Relaxed crystal structures

AgAuS (Cmcm), relaxed in r2SCAN+rVV10:
{"group": "Cmcm", "cell": {"a": 4.946, "b": 6.672, "c": 7.348}, "sites": [["Au", "4a", 0, 0, 0], ["Ag", "4c", 0, 0.3672, 0.25], ["S", "4c", 0, 0.7861, 0.25]]}

AgAuS (Cc), relaxed in r2SCAN+rVV10:
{"group": "Cc", "cell": {"a": 15.283, "b": 4.382, "c": 7.184, "beta": 100.29}, "sites": [["Ag", "4a", 0, 0.0023, 0], ["Ag", "4a", 0.1738, 0.2219, 0.6443], ["Au", "4a", 0.3098, 0.5004, 0.4349], ["Au", "4a", 0.4556, 0.0067, 0.7367], ["S", "4a", 0.0999, 0.3027, 0.2815], ["S", "4a", 0.3095, 0.1661, 0.1844]]}

Ag2Au4S3 (P-3m1), relaxed in r2SCAN+rVV10:
{"group": "P-3m1", "cell": {"a": 7.499, "c": 9.098}, "sites": [["Ag", "1a", 0, 0, 0], ["Ag", "3e", 0.5, 0, 0], ["Au", "2d", "1/3", "2/3", 0.6581], ["Au", "6i", 0.1668, 0.8332, 0.3316], ["S", "2c", 0, 0, 0.2556], ["S", "2d", "1/3", "2/3", 0.4083], ["S", "2d", "1/3", "2/3", 0.9076]]}

Ag2Au4S3 (Pnn2), relaxed in r2SCAN+rVV10:
{"group": "Pnn2", "cell": {"a": 4.935, "b": 16.343, "c": 4.96}, "sites": [["Ag", "4c", 0.2013, 0.3769, 0], ["Au", "4c", 0.1251, 0.244, 0.3459], ["Au", "4c", 0.2006, 0.0785, 0.7763], ["S", "2a", 0, 0, 0.4434], ["S", "4c", 0.095, 0.6588, 0.6008]]}

Ag3Au5S4 (R-3m), relaxed in PBEsol:
{"group": "R-3m", "cell": {"a": 7.602, "c": 17.469}, "sites": [["Au", "3a", 0, 0, 0], ["Au", "3b", 0, 0, 0.5], ["Ag", "9e", 0.5, 0, 0], ["Au", "9d", 0.5, 0, 0.5], ["S", "6c", 0, 0, 0.1303], ["S", "6c", 0, 0, 0.3709]]}

Ag3Au5S4 (P-1), relaxed in r2SCAN+rVV10:
{"group": "P-1", "cell": {"a": 4.512, "b": 7.158, "c": 8.215, "alpha": 82.79, "beta": 76.85, "gamma": 90.04}, "sites": [["Ag", "1a", 0, 0, 0], ["Ag", "1b", 0, 0, 0.5], ["Ag", "1e", 0.5, 0.5, 0], ["Au", "1g", 0, 0.5, 0.5], ["Au", "2i", 0.3555, 0.7829, 0.7588], ["Au", "2i", 0.366, 0.281, 0.7603], ["S", "2i", 0.0301, 0.5278, 0.7717], ["S", "2i", 0.3167, 0.9721, 0.2312]]}

Ag3Au5Se4 (P-1), relaxed in r2SCAN+rVV10:
{"group": "P-1", "cell": {"a": 4.714, "b": 7.259, "c": 8.308, "alpha": 80.92, "beta": 84.71, "gamma": 89.49}, "sites": [["Ag", "1a", 0, 0, 0], ["Ag", "1b", 0, 0, 0.5], ["Ag", "1e", 0.5, 0.5, 0], ["Au", "1g", 0, 0.5, 0.5], ["Au", "2i", 0.326, 0.7951, 0.7661], ["Au", "2i", 0.3322, 0.2877, 0.7654], ["Se", "2i", -0.0146, 0.5398, 0.7836], ["Se", "2i", 0.3208, 0.9609, 0.2445]]}

Ag3Au5Se2S2 (P2/m), relaxed in r2SCAN+rVV10:
{"group": "P2/m", "cell": {"a": 4.667, "b": 7.1, "c": 8.12, "beta": 95.23}, "sites": [["Ag", "1a", 0, 0, 0], ["Ag", "1c", 0, 0, 0.5], ["Ag", "1e", 0.5, 0.5, 0], ["Au", "1f", 0, 0.5, 0.5], ["Au", "4o", 0.3016, 0.2526, 0.2362], ["Se", "2m", 0.3473, 0, 0.757], ["S", "2n", 0.0283, 0.5, 0.7839]]}

Ag3Au5Se4 (P1), relaxed in PBEsol:
{"group": "P1", "cell": {"a": 4.949, "b": 7.195, "c": 8.539, "alpha": 115.14, "beta": 106.79, "gamma": 95.48}, "sites": [["Ag", "1a", 0, 0, 0], ["Ag", "1a", 0.1992, 0.4133, 0.4862], ["Ag", "1a", 0.521, 0.6557, 0.8791], ["Au", "1a", 0.237, 0.3149, 0.9045], ["Au", "1a", 0.5599, 0.6443, 0.4021], ["Au", "1a", 0.6917, 0.324, 0.6575], ["Au", "1a", 0.7913, 0.3416, 0.1567], ["Au", "1a", 0.9247, 0.0171, 0.4161], ["Se", "1a", 0.1319, 0.6048, 0.147], ["Se", "1a", 0.3618, 0.0446, 0.6584], ["Se", "1a", 0.5562, 0.0159, 0.1507], ["Se", "1a", 0.9241, 0.6607, 0.6771]]}

Ag3Au5S4 (P1), relaxed in r2SCAN+rVV10:
{"group": "P1", "cell": {"a": 5.304, "b": 6.538, "c": 8.323, "alpha": 112.31, "beta": 110.03, "gamma": 94.09}, "sites": [["Ag", "1a", 0, 0, 0], ["Ag", "1a", 0.1238, 0.5242, 0.518], ["Ag", "1a", 0.5065, 0.7114, 0.9172], ["Au", "1a", 0.1652, 0.3352, 0.8781], ["Au", "1a", 0.468, 0.6712, 0.3786], ["Au", "1a", 0.5723, 0.3504, 0.64], ["Au", "1a", 0.7698, 0.3662, 0.1333], ["Au", "1a", 0.8733, 0.0602, 0.4094], ["S", "1a", 0.0782, 0.6189, 0.1135], ["S", "1a", 0.2764, 0.0709, 0.6456], ["S", "1a", 0.522, 0.0786, 0.1585], ["S", "1a", 0.8005, 0.6843, 0.6548]]}

Ag3Au5S4 (P1), relaxed in r2SCAN+rVV10:
{"group": "P1", "cell": {"a": 8.122, "b": 4.406, "c": 7.136, "alpha": 90.16, "beta": 102.43, "gamma": 71.82}, "sites": [["Ag", "1a", 0, 0.002, 0], ["Au", "1a", 0.0054, 1.022, 0.4989], ["Ag", "1a", 0.3507, 0.0759, 0.6161], ["Ag", "1a", 0.3628, 0.6298, 0.1247], ["Au", "1a", 0.6307, 0.192, 0.4298], ["Au", "1a", 0.6226, 0.1877, 0.929], ["Au", "1a", 0.9031, 0.5597, 0.734], ["Au", "1a", 0.9371, 0.5343, 0.2333], ["S", "1a", 0.2295, 0.2246, 0.2509], ["S", "1a", 0.1837, 0.6182, 0.7566], ["S", "1a", 0.6382, 0.8455, 0.1824], ["S", "1a", 0.6144, 0.5325, 0.6795]]}

Ag3Au5S4 (P1), relaxed in r2SCAN+rVV10:
{"group": "P1", "cell": {"a": 7.907, "b": 4.429, "c": 7.372, "alpha": 89.01, "beta": 98.94, "gamma": 76.22}, "sites": [["Ag", "1a", 0, 0.002, 0], ["Ag", "1a", 1.0129, 0.0161, 0.5178], ["Ag", "1a", 0.3904, 0.5855, 0.153], ["Au", "1a", 0.2559, 0.3938, 0.5354], ["Au", "1a", 0.6444, 0.161, 0.455], ["Au", "1a", 0.636, 0.165, 0.9467], ["Au", "1a", 0.9334, 0.5414, 0.7563], ["Au", "1a", 0.9295, 0.5261, 0.2274], ["S", "1a", 0.2173, 0.2054, 0.2426], ["S", "1a", 0.2158, 0.6489, 0.8055], ["S", "1a", 0.6457, 0.8455, 0.2037], ["S", "1a", 0.6445, 0.4859, 0.6981]]}

Ag3Au5S4 (P1), relaxed in r2SCAN+rVV10:
{"group": "P1", "cell": {"a": 8.688, "b": 4.629, "c": 7, "alpha": 88.47, "beta": 102.34, "gamma": 65.79}, "sites": [["Ag", "1a", 0, 0.002, 0], ["Ag", "1a", 0.4022, 0.2038, 0.5849], ["Ag", "1a", 0.3648, 0.8618, 0.0373], ["Au", "1a", 0.1727, 0.8676, 0.5476], ["Au", "1a", 0.6303, 0.3365, 0.3887], ["Au", "1a", 0.6374, 0.3277, 0.8966], ["Au", "1a", 0.9327, 0.5806, 0.7319], ["Au", "1a", 0.8988, 0.5965, 0.2223], ["S", "1a", 0.1731, 0.1768, 0.2833], ["S", "1a", 0.2145, 0.5409, 0.8299], ["S", "1a", 0.6219, 1.0107, 0.1466], ["S", "1a", 0.649, 0.6393, 0.6415]]}
